Relaxed point defects in Zr3Ge (P42/n)

Each is one defect in a periodic cell, named by the atoms that it adds and removes. Nearby atoms may have rearranged, and its site needn't be the most stable one. Unless it was free, the lattice is the bulk crystal's, which may come from another functional.

One interstitial Cl atom (ClGe16Zr48, net moment 0.2 μB), relaxed in r2SCAN with the lattice free:
65
Lattice="-0.0002 0.1 -11.0553 -11.0972 -0.0562 5.5274 0.0063 11.0894 5.4262" pbc="T T T"
Zr -0.756 0.403 -9.621
Zr -0.38 4.842 -6.975
Zr -5.157 0.85 -6.838
Zr -1.849 1.665 -6.74
Zr -1.178 8.661 -5.773
Ge -7.833 0.539 -5.719
Cl -4.141 2.876 -5.436
Zr -6.773 3.144 -5.408
Ge -2.302 6.091 -5.417
Zr -4.748 5.156 -4.157
Zr -0.769 0.365 -4.086
Zr -1.574 3.702 -4.029
Zr -3.833 1.549 -3.464
Ge -5.024 7.86 -3.052
Ge -0.509 8.797 -3.05
Zr -8.616 4.325 -2.994
Zr -8.009 1.221 -2.913
Zr -2.476 6.753 -2.698
Zr -3.081 9.934 -2.65
Ge -10.594 2.292 -2.583
Ge -6.05 3.207 -2.56
Zr -9.483 7.416 -1.661
Zr -7.114 9.26 -1.658
Zr -6.331 5.928 -1.516
Zr -0.367 4.792 -1.398
Zr -5.228 0.669 -1.195
Zr -3.661 3.94 -1.231
Zr -1.804 1.543 -1.111
Ge -8.8 5.032 -0.277
Zr -4.318 8.024 -0.25
Ge -7.912 0.47 -0.188
Zr -1.208 8.616 -0.244
Zr -9.926 2.458 0.14
Zr -6.824 3.053 0.109
Ge -2.307 6.056 0.112
Ge -3.222 10.579 0.148
Zr -7.432 7.123 1.113
Zr -9.225 9.507 1.112
Zr -4.83 5.194 1.275
Zr -10.732 6.267 1.275
Zr -5.943 10.301 1.281
Zr -1.557 3.651 1.438
Zr -3.957 1.808 1.504
Zr -8.641 4.277 2.535
Ge -5.062 7.851 2.457
Ge -0.455 8.783 2.468
Zr -8 1.174 2.608
Zr -2.439 6.819 2.787
Ge -6.055 3.205 2.872
Zr -3.06 9.809 2.877
Ge -10.596 2.249 2.955
Zr -3.565 4.226 3.794
Zr -9.51 7.354 3.888
Zr -7.152 9.185 3.89
Zr -6.36 5.921 3.97
Zr -10.346 10.688 4.011
Ge -8.772 4.975 5.248
Zr -4.327 7.919 5.275
Zr -9.878 2.393 5.671
Ge -3.221 10.476 5.686
Zr -9.222 9.441 6.619
Zr -7.388 7.041 6.66
Zr -10.683 6.27 6.777
Zr -5.952 10.224 6.784
Zr -10.282 10.633 9.551
